Relaxed structures: I41/amd TbPO4(110) on P63mc ZnO(11-20)

2 cells of TbPO4(110) on 2 of ZnO(11-20), with [1-1-1] along [1-100]; the film is strained by +3.1% and −4.0% in the plane and +0.6% along its normal. The learned potential PET-MAD placed the film on the substrate, for up to three pairs of terminations. DFT then relaxed up to 6 Å on each side of the interface, with the rest of the substrate held and the rest of the film rigid, and the same atoms of each slab alone.

The interface (120 O, 16 P, 16 Tb and 56 Zn atoms), relaxed in r2SCAN+rVV10:
208
Lattice="0 5.5981 0 -10.4037 0 0 0 0 56" pbc="T T F"
O -7.161 0.98 7.437
O -1.96 0.98 7.437
O -9.762 4.628 7.44
O -4.56 4.628 7.44
Zn -5.339 0.711 7.683
Zn -0.137 0.711 7.683
Zn -7.939 4.895 7.685
Zn -2.737 4.895 7.685
Zn -7.803 1.911 9.008
Zn -2.601 1.911 9.008
Zn -5.202 3.692 9.006
Zn 0 3.692 9.006
O -9.773 1.843 9.059
O -4.571 1.843 9.059
O -7.171 3.761 9.058
O -1.97 3.761 9.058
O -7.186 0.95 10.655
Zn -5.211 0.916 10.689
O -1.984 0.95 10.655
Zn -0.009 0.916 10.689
O -9.786 4.651 10.656
Zn -7.811 4.683 10.691
O -4.584 4.651 10.656
Zn -2.61 4.683 10.691
O -9.776 1.866 12.278
Zn -7.801 1.866 12.278
O -4.574 1.866 12.278
Zn -2.599 1.866 12.278
Zn -10.402 3.732 12.278
O -7.175 3.732 12.278
Zn -5.2 3.732 12.278
O -1.974 3.732 12.278
Zn -10.402 0.933 13.894
O -7.175 0.933 13.894
Zn -5.2 0.933 13.894
O -1.974 0.933 13.894
O -9.776 4.665 13.894
Zn -7.801 4.665 13.894
O -4.574 4.665 13.894
Zn -2.599 4.665 13.894
O -9.776 1.866 15.51
Zn -7.801 1.866 15.51
O -4.574 1.866 15.51
Zn -2.599 1.866 15.51
Zn -10.402 3.732 15.51
O -7.175 3.732 15.51
Zn -5.2 3.732 15.51
O -1.974 3.732 15.51
Zn -10.402 0.933 17.126
O -7.175 0.933 17.126
Zn -5.2 0.933 17.126
O -1.974 0.933 17.126
O -9.776 4.665 17.126
Zn -7.801 4.665 17.126
O -4.574 4.665 17.126
Zn -2.599 4.665 17.126
O -9.776 1.866 18.742
Zn -7.801 1.866 18.742
O -4.574 1.866 18.742
Zn -2.599 1.866 18.742
Zn -10.402 3.732 18.742
O -7.175 3.732 18.742
Zn -5.2 3.732 18.742
O -1.974 3.732 18.742
Zn -10.402 0.933 20.358
O -7.175 0.933 20.358
Zn -5.2 0.933 20.358
O -1.974 0.933 20.358
O -9.776 4.665 20.358
Zn -7.801 4.665 20.358
O -4.574 4.665 20.358
Zn -2.599 4.665 20.358
O -9.776 1.866 21.974
Zn -7.801 1.866 21.974
O -4.574 1.866 21.974
Zn -2.599 1.866 21.974
Zn -10.402 3.732 21.974
O -7.175 3.732 21.974
Zn -5.2 3.732 21.974
O -1.974 3.732 21.974
O -4.559 4.723 23.537
Zn -10.393 0.908 23.605
O -1.951 0.868 23.569
O -7.198 0.981 23.598
Zn -5.217 0.956 23.557
O -9.763 4.627 23.608
Zn -2.588 4.601 23.637
Zn -7.789 4.705 23.576
O -4.507 2.029 24.989
Zn -7.869 2.07 25.083
Zn -2.57 1.693 25.237
Zn -0.044 3.666 25.183
Zn -5.127 3.874 25.194
O -9.813 1.781 25.289
O -1.999 3.597 25.25
O -7.133 3.903 25.271
O -7.161 1.264 26.711
Zn -5.227 1.287 26.652
Zn -7.856 5.044 26.747
O -4.527 5.081 26.707
O -1.911 0.601 26.82
O -9.742 4.497 26.812
Zn -10.358 0.777 26.991
Zn -2.664 4.283 26.99
O -4.322 2.652 27.698
Zn -7.733 2.541 28.101
Zn -5.449 4.085 28.075
Zn -2.851 1.448 28.241
Zn -10.372 3.289 28.263
O -9.373 1.612 28.548
O -1.865 3.139 28.524
O -7.217 4.398 28.556
O -6.476 1.729 29.435
O -9.692 4.479 29.687
O -3.99 1.264 29.934
O -1.692 5.348 29.969
Tb -8.095 0.358 30.365
P -5.349 1.717 30.481
Tb -2.836 3.349 30.581
P -0.424 4.883 30.647
O -5.107 3.128 31.088
O -10.169 0.365 31.497
O -5.898 0.712 31.493
O -0.777 3.623 31.482
O -8.464 2.108 32.017
O -7.642 4.482 32.063
O -2.477 1.739 32.194
O -3.313 4.912 32.176
P -8.048 3.271 32.917
P -2.878 0.517 33.034
Tb -0.253 1.943 32.991
Tb -5.477 4.679 32.97
O -6.788 2.961 33.764
O -9.274 3.587 33.808
O -1.609 0.21 33.852
O -4.131 0.791 33.887
O -6.806 0.195 34.567
O -9.319 0.794 34.559
O -1.597 3.012 34.577
O -4.116 3.582 34.555
P -8.064 0.5 35.402
Tb -5.465 1.901 35.444
P -2.862 3.299 35.402
Tb -0.263 4.7 35.444
O -7.67 1.699 36.272
O -3.259 2.104 36.274
O -2.468 4.498 36.272
O -8.461 4.903 36.274
O -5.068 0.3 37.032
O -0.658 0.706 37.03
O -10.27 3.099 37.032
O -5.86 3.505 37.03
Tb -2.862 0.502 37.86
P -0.263 1.902 37.902
Tb -8.064 3.301 37.86
P -5.464 4.701 37.902
O -9.406 1.599 38.734
O -1.523 2.203 38.733
O -4.204 4.398 38.734
O -6.725 5.002 38.733
O -4.202 1.598 39.466
O -6.723 2.201 39.463
O -9.403 4.397 39.466
O -1.522 5 39.463
Tb -8.066 0.502 40.339
P -5.463 1.9 40.296
Tb -2.864 3.301 40.339
P -0.262 4.699 40.296
O -10.271 0.299 41.166
O -5.86 0.704 41.168
O -5.069 3.098 41.166
O -0.658 3.503 41.168
O -2.467 1.7 41.926
O -8.461 2.105 41.924
O -7.668 4.499 41.926
O -3.259 4.904 41.924
P -2.863 0.502 42.796
Tb -0.261 1.902 42.754
P -8.065 3.301 42.796
Tb -5.463 4.701 42.754
O -1.605 0.222 43.639
O -4.121 0.78 43.641
O -6.807 3.021 43.639
O -9.323 3.579 43.641
O -6.802 0.225 44.329
O -9.327 0.777 44.326
O -1.6 3.024 44.329
O -4.125 3.576 44.326
P -8.065 0.502 45.159
Tb -5.465 1.902 45.242
P -2.863 3.301 45.159
Tb -0.263 4.701 45.242
O -7.681 1.71 46.026
O -3.251 2.096 46.029
O -2.479 4.509 46.026
O -8.452 4.895 46.029
O -5.147 0.349 46.877
O -0.583 0.661 46.871
O -10.348 3.148 46.877
O -5.785 3.46 46.871
Tb -2.863 0.504 47.535
Tb -8.065 3.303 47.535
P -0.262 1.902 47.78
P -5.464 4.701 47.78
O -9.369 1.768 48.574
O -1.557 2.031 48.579
O -4.167 4.567 48.574
O -6.759 4.83 48.579

The strained slab of I41/amd TbPO4(110) alone (64 O, 16 P and 16 Tb atoms), relaxed in r2SCAN+rVV10:
96
Lattice="0 5.5981 0 -10.4037 0 0 0 0 32" pbc="T T F"
O -4.17 1.761 6.511
O -6.752 2.045 6.506
O -9.372 4.56 6.511
O -1.55 4.844 6.506
P -5.462 1.905 7.309
P -0.26 4.704 7.309
Tb -8.063 0.506 7.524
Tb -2.862 3.305 7.524
O -10.346 0.351 8.211
O -5.783 0.666 8.218
O -5.144 3.15 8.211
O -0.582 3.465 8.218
O -2.476 1.714 9.058
O -8.451 2.1 9.054
O -7.678 4.513 9.058
O -3.249 4.899 9.055
P -2.862 0.506 9.926
Tb -0.26 1.905 9.851
P -8.063 3.305 9.926
Tb -5.462 4.704 9.851
O -1.603 0.22 10.759
O -4.119 0.789 10.762
O -6.805 3.019 10.759
O -9.321 3.588 10.762
O -6.806 0.217 11.46
O -9.318 0.791 11.457
O -1.604 3.016 11.46
O -4.116 3.59 11.457
P -8.063 0.505 12.304
Tb -5.463 1.906 12.346
P -2.861 3.304 12.304
Tb -0.262 4.705 12.346
O -7.669 1.704 13.173
O -3.258 2.108 13.176
O -2.467 4.503 13.173
O -8.46 4.907 13.176
O -5.066 0.305 13.934
O -0.657 0.71 13.931
O -10.268 3.104 13.934
O -5.859 3.509 13.931
Tb -2.861 0.507 14.762
P -0.261 1.906 14.804
Tb -8.063 3.306 14.762
P -5.463 4.705 14.804
O -9.404 1.603 15.636
O -1.522 2.208 15.635
O -4.202 4.402 15.636
O -6.724 5.007 15.635
O -4.2 1.602 16.368
O -6.722 2.206 16.365
O -9.402 4.401 16.368
O -1.52 5.005 16.365
Tb -8.064 0.506 17.24
P -5.462 1.904 17.198
Tb -2.862 3.305 17.24
P -0.26 4.704 17.198
O -10.27 0.304 18.068
O -5.859 0.709 18.07
O -5.068 3.103 18.068
O -0.657 3.508 18.07
O -2.465 1.705 18.828
O -8.46 2.11 18.826
O -7.667 4.504 18.828
O -3.258 4.909 18.826
P -2.862 0.507 19.698
Tb -0.26 1.906 19.656
P -8.064 3.306 19.698
Tb -5.462 4.705 19.656
O -1.603 0.226 20.541
O -4.12 0.784 20.543
O -6.805 3.025 20.541
O -9.322 3.583 20.543
O -6.8 0.229 21.231
O -9.325 0.782 21.228
O -1.599 3.028 21.231
O -4.123 3.581 21.228
P -8.064 0.507 22.06
Tb -5.464 1.907 22.144
P -2.862 3.306 22.06
Tb -0.262 4.706 22.144
O -7.679 1.714 22.928
O -3.249 2.101 22.93
O -2.477 4.513 22.928
O -8.451 4.9 22.93
O -5.145 0.353 23.778
O -0.581 0.665 23.773
O -10.347 3.152 23.778
O -5.783 3.464 23.773
Tb -2.862 0.508 24.437
Tb -8.063 3.307 24.437
P -0.261 1.907 24.682
P -5.463 4.706 24.682
O -9.367 1.773 25.476
O -1.555 2.036 25.481
O -4.165 4.572 25.476
O -6.757 4.835 25.481
